Relaxed structures: P-3m1 Sm2O2S(0001) on F-43m AlP(111)B

4 cells of Sm2O2S(0001) on 4 of AlP(111)B, with [1-210] along [10-1]; the film is strained by −0.7% and −0.7% in the plane and +0.6% along its normal. The learned potential PET-MAD placed the film on the substrate, for up to three pairs of terminations. DFT then relaxed up to 6 Å on each side of the interface, with the rest of the substrate held and the rest of the film rigid, and the same atoms of each slab alone.

The interface (28 Al, 24 O, 28 P, 12 S and 24 Sm atoms), relaxed in r2SCAN+rVV10:
116
Lattice="7.7267 0 0 -3.8633 6.6915 0 0 0 53.76" pbc="T T F"
P 0.001 0.213 7.018
Al 3.864 2.393 6.953
P -1.747 3.24 7.017
P 1.749 3.242 7.019
Al -2.07 5.498 6.954
Al 2.07 5.498 6.952
P 3.864 0.002 7.074
Al 0.004 0.006 9.394
Al -1.924 3.343 9.394
Al 1.93 3.344 9.395
Al 3.868 0 9.502
P 1.926 1.122 10.233
P 5.808 1.121 10.232
P 0.003 4.45 10.233
P 3.867 4.461 10.231
Al 1.932 1.115 12.593
Al 5.795 1.115 12.593
Al 0 4.461 12.593
Al 3.863 4.461 12.593
P 0 2.231 13.382
P 3.863 2.231 13.382
P -1.932 5.576 13.382
P 1.932 5.576 13.382
Al 0 2.231 15.748
Al 3.863 2.231 15.748
Al -1.932 5.576 15.748
Al 1.932 5.576 15.748
P 0 0 16.536
P 3.863 0 16.536
P -1.932 3.346 16.536
P 1.932 3.346 16.536
Al 0 0 18.902
Al 3.863 0 18.902
Al -1.932 3.346 18.902
Al 1.932 3.346 18.902
P 1.932 1.115 19.691
P 5.795 1.115 19.691
P 0 4.461 19.691
P 3.863 4.461 19.691
Al 1.93 1.115 22.053
Al 5.794 1.098 22.06
Al 0.013 4.469 22.06
Al 3.848 4.468 22.06
P -0.006 2.232 22.802
P 3.866 2.232 22.802
P -1.933 5.57 22.802
P 1.93 5.575 22.969
Al -0.099 2.284 25.148
Al 3.956 2.284 25.148
Al -1.935 5.464 25.148
Al 1.928 5.574 25.384
P 0.06 0.035 26.046
P 3.796 0.035 26.046
P 1.929 3.271 26.046
P 5.792 3.344 26.133
Al 1.928 1.113 26.972
O 1.927 1.113 28.698
O 5.79 1.071 28.844
O 0.032 4.479 28.844
O 3.822 4.479 28.844
Sm 5.79 3.343 29.25
Sm 1.927 3.428 29.404
Sm 0.068 6.647 29.404
Sm 3.785 6.647 29.403
S -0.002 2.226 31.253
S 3.855 2.226 31.253
S -1.937 5.578 31.253
S 1.927 5.574 31.294
Sm 1.926 1.113 33.153
Sm 5.79 1.12 33.165
Sm -0.012 4.455 33.165
Sm 3.864 4.455 33.165
O 1.926 3.343 33.764
O 5.79 3.343 33.764
O -0.005 6.689 33.764
O 3.858 6.689 33.764
O 1.926 1.113 35.511
O 5.79 1.113 35.511
O -0.005 4.458 35.511
O 3.858 4.458 35.511
Sm 1.926 3.343 36.119
Sm 5.79 3.343 36.119
Sm -0.005 6.689 36.119
Sm 3.858 6.689 36.119
S -0.005 2.228 38.017
S 3.858 2.228 38.017
S -1.937 5.574 38.017
S 1.926 5.574 38.017
Sm 1.926 1.113 39.915
Sm 5.79 1.113 39.915
Sm -0.005 4.458 39.915
Sm 3.858 4.458 39.915
O 1.926 3.343 40.523
O 5.79 3.343 40.523
O -0.005 6.689 40.523
O 3.858 6.689 40.523
O 1.926 1.113 42.27
O 5.79 1.113 42.27
O -0.005 4.458 42.27
O 3.858 4.458 42.27
Sm 1.926 3.339 42.81
Sm 5.789 3.339 42.81
Sm -0.006 6.685 42.81
Sm 3.857 6.685 42.81
S -0.007 2.226 44.665
S 3.856 2.226 44.665
S -1.939 5.572 44.665
S 1.925 5.572 44.665
Sm 1.927 1.111 46.522
Sm 5.79 1.111 46.522
Sm -0.005 4.457 46.522
Sm 3.858 4.457 46.522
O 1.927 3.342 47.088
O 5.79 3.342 47.088
O -0.005 6.688 47.088
O 3.858 6.688 47.088

The strained slab of P-3m1 Sm2O2S(0001) alone (24 O, 12 S and 24 Sm atoms), relaxed in r2SCAN+rVV10:
60
Lattice="7.7267 0 0 -3.8633 6.6915 0 0 0 32" pbc="T T F"
O 1.922 1.108 6.746
O 5.786 1.108 6.746
O -0.009 4.454 6.746
O 3.854 4.454 6.746
Sm 1.922 3.339 7.349
Sm 5.785 3.339 7.349
Sm -0.01 6.685 7.349
Sm 3.854 6.685 7.349
S -0.01 2.224 9.248
S 3.854 2.224 9.248
S -1.941 5.569 9.248
S 1.922 5.569 9.248
Sm 1.922 1.108 11.144
Sm 5.786 1.108 11.144
Sm -0.009 4.454 11.144
Sm 3.854 4.454 11.144
O 1.922 3.339 11.747
O 5.786 3.339 11.747
O -0.009 6.685 11.747
O 3.854 6.685 11.747
O 1.922 1.108 13.494
O 5.786 1.108 13.494
O -0.009 4.454 13.494
O 3.854 4.454 13.494
Sm 1.922 3.339 14.103
Sm 5.785 3.339 14.103
Sm -0.01 6.685 14.103
Sm 3.854 6.685 14.103
S -0.009 2.224 16
S 3.854 2.224 16
S -1.941 5.569 16
S 1.922 5.569 16
Sm 1.922 1.108 17.898
Sm 5.786 1.108 17.898
Sm -0.009 4.454 17.898
Sm 3.854 4.454 17.898
O 1.922 3.339 18.507
O 5.786 3.339 18.507
O -0.009 6.685 18.507
O 3.854 6.685 18.507
O 1.922 1.108 20.254
O 5.786 1.108 20.254
O -0.009 4.454 20.254
O 3.854 4.454 20.254
Sm 1.922 3.335 20.794
Sm 5.785 3.335 20.794
Sm -0.01 6.681 20.794
Sm 3.853 6.681 20.794
S -0.011 2.222 22.649
S 3.852 2.222 22.649
S -1.943 5.568 22.649
S 1.921 5.568 22.649
Sm 1.922 1.107 24.506
Sm 5.786 1.107 24.506
Sm -0.009 4.452 24.506
Sm 3.854 4.452 24.506
O 1.923 3.338 25.071
O 5.786 3.338 25.071
O -0.009 6.684 25.071
O 3.854 6.684 25.071

The interface (28 Al, 24 O, 28 P, 12 S and 24 Sm atoms), relaxed in r2SCAN+rVV10:
116
Lattice="7.7267 0 0 -3.8633 6.6915 0 0 0 56" pbc="T T F"
P 0.004 4.456 6.849
Al 1.579 3.549 8.544
Al -1.574 3.55 8.539
Al 0.003 6.277 8.539
Al 0.002 0.003 9.07
P 2 1.153 9.211
P 5.73 1.154 9.209
P 3.866 4.387 9.208
P 0.002 4.46 9.984
Al 1.956 1.13 11.707
Al 5.772 1.129 11.705
Al 3.864 4.434 11.704
Al 0.001 4.46 12.18
P 0 2.231 12.596
P 3.863 2.231 12.596
P -1.932 5.576 12.596
P 1.932 5.576 12.596
Al 0 2.231 14.962
Al 3.863 2.231 14.962
Al -1.932 5.576 14.962
Al 1.932 5.576 14.962
P 0 0 15.75
P 3.863 0 15.75
P -1.932 3.346 15.75
P 1.932 3.346 15.75
Al 0 0 18.116
Al 3.863 0 18.116
Al -1.932 3.346 18.116
Al 1.932 3.346 18.116
P 1.932 1.115 18.905
P 5.795 1.115 18.905
P 0 4.461 18.905
P 3.863 4.461 18.905
Al 1.932 1.115 21.271
Al 5.795 1.115 21.271
Al 0 4.461 21.271
Al 3.863 4.461 21.271
P 0 2.231 22.059
P 3.863 2.231 22.059
P -1.932 5.576 22.059
P 1.932 5.576 22.059
Al -0.005 2.212 24.421
Al 3.858 2.228 24.438
Al -1.951 5.581 24.421
Al 1.94 5.581 24.421
P -1.909 3.359 25.226
P 1.898 3.359 25.225
P -0.006 6.657 25.224
P 3.857 6.688 25.172
Al 3.853 0.448 27.535
Al 2.316 3.111 27.535
Al 5.39 3.111 27.535
Al 3.853 6.685 27.525
P 1.859 1.072 28.466
P 5.846 1.072 28.468
P 3.853 4.526 28.468
O -1.921 3.346 31.032
O 1.871 3.347 31.029
O -0.024 6.629 31.028
O 3.839 6.672 31.026
Sm 1.911 1.098 31.573
Sm 5.767 1.097 31.575
Sm 3.838 4.437 31.575
Sm -0.025 4.441 31.691
S -0.024 2.193 33.531
S 3.839 2.208 33.504
S -1.969 5.562 33.531
S 1.921 5.562 33.531
Sm 1.91 3.322 35.413
Sm 5.771 3.322 35.413
Sm -0.023 6.669 35.413
Sm 3.84 6.668 35.418
O 1.909 1.092 36.024
O 5.772 1.092 36.024
O -0.023 4.438 36.024
O 3.84 4.438 36.024
O 1.909 3.322 37.77
O 5.772 3.322 37.77
O -0.023 6.668 37.77
O 3.84 6.668 37.77
Sm 1.909 1.092 38.379
Sm 5.772 1.092 38.379
Sm -0.023 4.438 38.379
Sm 3.84 4.438 38.379
S -0.023 2.207 40.277
S 3.84 2.207 40.277
S -1.955 5.553 40.277
S 1.909 5.553 40.277
Sm 1.909 3.322 42.174
Sm 5.772 3.322 42.174
Sm -0.023 6.668 42.174
Sm 3.84 6.668 42.174
O 1.909 1.092 42.783
O 5.772 1.092 42.783
O -0.023 4.438 42.783
O 3.84 4.438 42.783
O 1.909 3.322 44.53
O 5.772 3.322 44.53
O -0.023 6.668 44.53
O 3.84 6.668 44.53
Sm 1.905 1.091 45.07
Sm 5.768 1.091 45.07
Sm -0.027 4.436 45.07
Sm 3.837 4.436 45.07
S -0.025 2.208 46.925
S 3.838 2.208 46.925
S -1.957 5.554 46.925
S 1.906 5.554 46.925
Sm 1.907 3.322 48.782
Sm 5.771 3.322 48.782
Sm -0.025 6.667 48.782
Sm 3.839 6.667 48.782
O 1.908 1.091 49.348
O 5.771 1.091 49.348
O -0.024 4.437 49.348
O 3.84 4.437 49.348
